Relaxed structures: P63/m Si3N4(0001) on P63/mmc BN(0001)

1 cell of Si3N4(0001) on 9 of BN(0001), with [1-210] along [11-20]; the film is strained by −1.2% and −1.2% in the plane and +0.7% along its normal. The learned potential PET-MAD placed the film on the substrate, for up to three pairs of terminations. DFT then relaxed up to 6 Å on each side of the interface, with the rest of the substrate held and the rest of the film rigid, and the same atoms of each slab alone.

The interface (54 B, 106 N and 39 Si atoms), relaxed in r2SCAN+rVV10:
199
Lattice="7.5069 0 0 -3.7534 6.5011 0 0 0 50.4" pbc="T T F"
N 1.268 0.723 6.893
N 3.77 0.723 6.893
N 6.272 0.723 6.893
B 0.017 1.445 6.893
B 2.519 1.445 6.893
B 5.021 1.445 6.893
N 0.016 2.89 6.893
N 2.519 2.89 6.893
N 5.021 2.89 6.893
B -1.234 3.612 6.893
B 1.268 3.612 6.893
B 3.77 3.612 6.893
N -1.235 5.057 6.893
N 1.268 5.057 6.893
N 3.77 5.057 6.893
B -2.486 5.779 6.893
B 0.017 5.779 6.893
B 2.519 5.779 6.893
B 1.242 0.713 10.216
B 3.744 0.713 10.216
B 6.246 0.713 10.216
N -0.01 1.436 10.216
N 2.493 1.436 10.216
N 4.995 1.436 10.216
B -0.01 2.88 10.216
B 2.493 2.88 10.216
B 4.995 2.88 10.216
N -1.261 3.603 10.216
N 1.241 3.603 10.216
N 3.744 3.603 10.216
B -1.261 5.047 10.216
B 1.242 5.047 10.216
B 3.744 5.047 10.216
N -2.512 5.77 10.216
N -0.01 5.77 10.216
N 2.492 5.77 10.216
N 1.251 0.722 13.585
N 3.753 0.722 13.585
N 6.256 0.722 13.585
B 0 1.445 13.585
B 2.502 1.445 13.585
B 5.005 1.445 13.585
N 0 2.889 13.585
N 2.502 2.889 13.585
N 5.005 2.889 13.585
B -1.251 3.612 13.585
B 1.251 3.612 13.585
B 3.753 3.612 13.585
N -1.251 5.056 13.585
N 1.251 5.056 13.585
N 3.753 5.056 13.585
B -2.502 5.779 13.585
B 0 5.779 13.585
B 2.502 5.779 13.585
B 1.251 0.722 16.82
B 3.753 0.722 16.82
B 6.256 0.722 16.82
N 0 1.445 16.82
N 2.502 1.445 16.82
N 5.005 1.445 16.82
B 0 2.889 16.82
B 2.502 2.889 16.82
B 5.005 2.889 16.82
N -1.251 3.612 16.82
N 1.251 3.612 16.82
N 3.753 3.612 16.82
B -1.251 5.056 16.82
B 1.251 5.056 16.82
B 3.753 5.056 16.82
N -2.502 5.779 16.82
N 0 5.779 16.82
N 2.502 5.779 16.82
N 1.315 0.755 20.123
N 3.816 0.754 20.128
N 6.317 0.756 20.138
B 0.063 1.479 20.122
B 2.566 1.48 20.128
B 5.064 1.478 20.13
N 0.062 2.923 20.102
N 2.563 2.924 20.116
N 5.066 2.922 20.148
B -1.188 3.646 20.13
B 1.313 3.645 20.112
B 3.814 3.644 20.138
N -1.19 5.09 20.124
N 1.313 5.089 20.131
N 3.816 5.089 20.138
B -2.44 5.811 20.122
B 0.062 5.811 20.129
B 2.564 5.81 20.141
N 0.196 1.605 23.033
B 6.491 0.821 23.294
B 1.46 0.897 23.276
N 2.709 1.584 23.292
B 0.139 3.053 23.387
N -1.101 3.767 23.41
N 2.703 5.894 23.387
B 3.885 0.796 23.669
B 5.179 3.07 23.717
B 3.897 5.196 23.797
N 5.249 1.547 23.916
N 0.171 5.928 23.918
N 3.936 3.744 23.987
N -2.365 6.07 24.088
N 1.305 3.69 24.241
B -1.06 5.113 24.25
B 2.689 2.825 24.254
B 1.513 5.335 24.251
Si 1.4 0.79 25.732
Si 5.864 1.086 25.725
N -0.047 1.736 25.709
N 2.676 1.949 25.661
N -1.041 4.465 25.73
N 2.017 5.897 25.713
Si 0.319 3.438 25.81
N 3.83 4.076 27.031
N 5.109 1.695 27.135
Si 3.52 2.387 27.106
Si -2.059 4.702 27.09
Si 2.389 5.03 27.129
N 1.145 3.853 27.247
N -2.327 6.4 27.167
Si 1.398 0.828 28.624
Si 5.926 1.189 28.603
N 0.006 1.826 28.634
N 2.788 1.84 28.602
N -1.305 4.253 28.599
N 2.351 5.977 28.587
Si 0.249 3.518 28.659
N 3.787 4.03 30.041
N 5.135 1.636 30.072
Si 3.562 2.328 30.065
N 1.045 4.031 30.093
Si -2.135 4.683 30.06
Si 2.42 5.065 30.064
N -2.324 6.393 30.073
Si 1.395 0.819 31.536
Si 5.956 1.196 31.532
N 2.782 1.832 31.534
N 0.03 1.857 31.534
Si 0.246 3.557 31.534
N -1.324 4.255 31.536
N 2.385 5.987 31.533
N 5.138 1.629 32.994
Si 3.566 2.325 32.995
N 1.031 4.048 32.995
N 3.784 4.025 32.995
Si -2.143 4.687 32.997
Si 2.419 5.061 32.994
N -2.325 6.396 32.997
Si 1.395 0.819 34.458
Si 5.956 1.196 34.455
N 2.782 1.832 34.456
N 0.03 1.857 34.457
Si 0.246 3.557 34.456
N -1.324 4.255 34.458
N 2.385 5.987 34.455
N 5.138 1.629 35.917
Si 3.566 2.325 35.917
N 1.031 4.048 35.918
N 3.784 4.025 35.918
Si -2.143 4.687 35.919
Si 2.419 5.061 35.917
N -2.325 6.396 35.919
Si 1.395 0.819 37.381
Si 5.956 1.196 37.377
N 2.782 1.832 37.379
N 0.03 1.857 37.379
Si 0.246 3.557 37.379
N -1.324 4.255 37.381
N 2.385 5.987 37.378
N 5.148 1.644 38.827
Si 3.569 2.328 38.844
N 1.037 4.03 38.828
N 3.784 4.026 38.839
Si -2.146 4.69 38.846
Si 2.417 5.056 38.843
N -2.343 6.398 38.829
Si 1.42 0.837 40.262
Si 5.957 1.162 40.258
N 2.834 1.807 40.317
N 0.029 1.856 40.303
Si 0.217 3.569 40.26
N -1.328 4.312 40.318
N 2.334 5.953 40.315
N 5.227 1.709 41.739
N 1.054 3.925 41.741
N -2.445 6.433 41.743
Si 3.6 2.326 41.841
N 3.783 4.025 41.779
Si -2.161 4.716 41.842
Si 2.401 5.029 41.84
Si 6.107 0.987 42.989
Si 1.493 1.055 42.993
Si -0.008 3.529 42.995
N 2.858 1.837 43.263
N -1.364 4.325 43.266
N 2.34 5.916 43.263
N 0.027 1.856 43.473

The strained slab of P63/m Si3N4(0001) alone (52 N and 39 Si atoms), relaxed in r2SCAN+rVV10:
91
Lattice="7.5069 0 0 -3.7534 6.5011 0 0 0 32" pbc="T T F"
N 0.038 1.861 6.961
N 2.864 1.833 7.185
N -1.35 4.322 7.186
N 2.354 5.929 7.185
Si 1.497 1.046 7.44
Si 6.11 1.005 7.439
Si 0.014 3.531 7.44
Si 3.61 2.326 8.609
Si -2.15 4.722 8.61
Si 2.408 5.037 8.608
N 5.232 1.7 8.707
N 1.056 3.944 8.707
N 3.792 4.028 8.659
N -2.419 6.439 8.708
N 2.839 1.815 10.134
N 0.039 1.86 10.149
N -1.322 4.309 10.134
N 2.352 5.959 10.134
Si 1.426 0.843 10.188
Si 5.97 1.168 10.186
Si 0.227 3.571 10.187
N 5.159 1.646 11.623
Si 3.579 2.329 11.605
N 1.045 4.036 11.623
N 3.793 4.028 11.615
Si -2.136 4.693 11.607
Si 2.428 5.062 11.605
N -2.333 6.403 11.625
Si 1.404 0.823 13.078
Si 5.966 1.199 13.075
N 2.792 1.836 13.076
N 0.039 1.86 13.077
Si 0.255 3.56 13.076
N -1.315 4.259 13.078
N 2.394 5.991 13.075
N 5.148 1.633 14.537
Si 3.576 2.329 14.537
N 3.793 4.028 14.538
N 1.04 4.051 14.538
Si -2.134 4.691 14.539
Si 2.429 5.065 14.537
N -2.316 6.399 14.539
Si 1.404 0.823 16.001
Si 5.966 1.199 15.998
N 2.792 1.836 15.998
N 0.039 1.86 15.999
Si 0.255 3.56 15.999
N -1.315 4.259 16.001
N 2.394 5.991 15.998
N 5.148 1.633 17.459
Si 3.576 2.329 17.46
N 3.793 4.028 17.46
N 1.04 4.051 17.46
Si -2.134 4.691 17.462
Si 2.429 5.065 17.459
N -2.316 6.399 17.462
Si 1.404 0.823 18.923
Si 5.966 1.199 18.92
N 2.792 1.836 18.921
N 0.039 1.86 18.922
Si 0.255 3.56 18.922
N -1.315 4.259 18.923
N 2.394 5.991 18.921
N 5.157 1.648 20.369
Si 3.579 2.332 20.387
N 1.047 4.034 20.371
N 3.793 4.03 20.382
Si -2.136 4.693 20.388
Si 2.427 5.06 20.385
N -2.334 6.402 20.372
Si 1.429 0.841 21.805
Si 5.967 1.165 21.801
N 0.038 1.859 21.846
Si 0.226 3.573 21.802
N 2.843 1.811 21.859
N -1.319 4.316 21.861
N 2.344 5.957 21.858
N 5.237 1.712 23.281
N 1.064 3.929 23.284
N 3.792 4.029 23.321
N -2.435 6.437 23.285
Si 3.61 2.33 23.384
Si -2.151 4.72 23.384
Si 2.41 5.033 23.382
Si 6.117 0.991 24.531
Si 1.503 1.058 24.536
Si 0.002 3.532 24.538
N 2.868 1.84 24.805
N -1.355 4.328 24.808
N 2.349 5.92 24.806
N 0.036 1.859 25.016
